Relaxed surfaces of SnMg15Ta8N24 (P1)

Miller indices refer to the conventional cell with roughly a = 7.9 Å, b = 10.1 Å, c = 7.9 Å, alpha = 90.0°, beta = 97.0°, gamma = 90.0°. A slab's termination, or an adsorbate's site, needn't be the most stable one. Unless it was free, the lattice is the bulk crystal's, which may come from another functional.

A (010) slab (30 Mg, 48 N, 2 Sn and 16 Ta atoms), relaxed in r2SCAN with the first 48 atoms held:
96
Lattice="7.9853 0 0 0.8555 7.9587 0 0 0 33.6241" pbc="T T F"
Mg 5.895 5.408 12.441
Mg 4.661 0.713 12.519
Mg 1.449 1.407 12.538
Mg 1.076 4.716 12.522
N 2.524 3.171 12.639
N 7.198 3.803 12.622
N 6.988 7.158 12.661
N 3.675 7.746 12.67
N 4.615 5.008 14.047
N 8.027 1.299 14.164
N 4.968 1.97 14.243
Ta 6.786 2.847 14.215
Ta 3.572 3.37 14.207
N 1.498 6.027 14.22
Ta 3.424 6.595 14.183
Ta 8.076 7.421 14.207
N 2.492 3.389 15.828
N 7.141 3.86 15.795
N 7.114 7.18 15.823
N 4.123 7.253 15.789
Mg 5.728 5.574 15.92
Mg 4.75 0.689 15.953
Sn 1.441 1.443 16.021
Mg 0.983 4.874 15.962
Mg 6.705 2.894 17.606
Mg 3.592 3.462 17.612
Mg 3.334 6.652 17.603
Mg 8.051 7.463 17.643
N 4.91 1.823 17.712
N 4.792 5.125 17.772
N 1.416 5.848 17.774
N 0.155 1.369 17.858
N 2.73 0.073 19.285
Ta 4.599 0.818 19.302
N 2.302 3.243 19.337
Ta 1.072 4.811 19.338
Ta 5.803 5.449 19.337
N 6.712 7.239 19.311
Ta 1.333 1.498 19.365
N 7.212 4.058 19.359
N 0.315 1.254 20.942
N 4.944 1.845 20.877
N 4.705 5.251 20.875
N 1.387 5.842 20.905
Mg 6.817 2.766 21.041
Mg 3.607 3.486 21.04
Mg 3.246 6.776 21.031
Mg 8.017 7.467 21.036
N 4.743 5.2 7.62
N 0.317 1.218 7.654
N 4.991 1.836 7.656
Mg 6.839 2.586 7.674
Mg 3.791 3.444 7.676
N 1.428 5.811 7.655
Mg 3.275 6.566 7.672
Mg 8.215 7.419 7.68
Ta 5.835 5.409 9.138
N 2.807 0 9.16
Ta 4.666 0.763 9.167
Ta 1.416 1.429 9.167
N 2.37 3.199 9.165
N 7.228 3.976 9.16
Ta 1.101 4.74 9.167
N 6.79 7.18 9.162
N 4.772 5.192 10.709
N 0.376 1.195 10.758
N 4.995 1.777 10.759
N 1.428 5.759 10.755
Mg 6.869 2.7 10.895
Mg 3.659 3.428 10.9
Mg 3.292 6.7 10.893
Mg 8.084 7.404 10.897
Mg 4.597 0.78 22.635
Mg 1.017 4.776 22.649
Mg 5.8 5.481 22.644
Mg 1.401 1.503 22.716
N 2.512 3.271 22.794
N 7.141 3.836 22.793
N 6.938 7.236 22.793
N 3.587 7.81 22.797
N 8.081 1.275 24.43
N 4.94 2.062 24.359
Ta 6.807 2.819 24.378
Ta 3.537 3.465 24.382
N 4.48 5.248 24.391
N 1.394 6.032 24.408
Ta 3.243 6.806 24.382
Ta 7.976 7.464 24.387
Mg 4.58 0.692 25.862
N 2.408 3.184 25.881
N 7.105 3.905 25.876
Mg 0.978 4.622 25.874
Mg 5.914 5.504 25.867
N 6.86 7.252 25.876
N 3.592 7.903 25.886
Sn 1.291 1.429 26.519
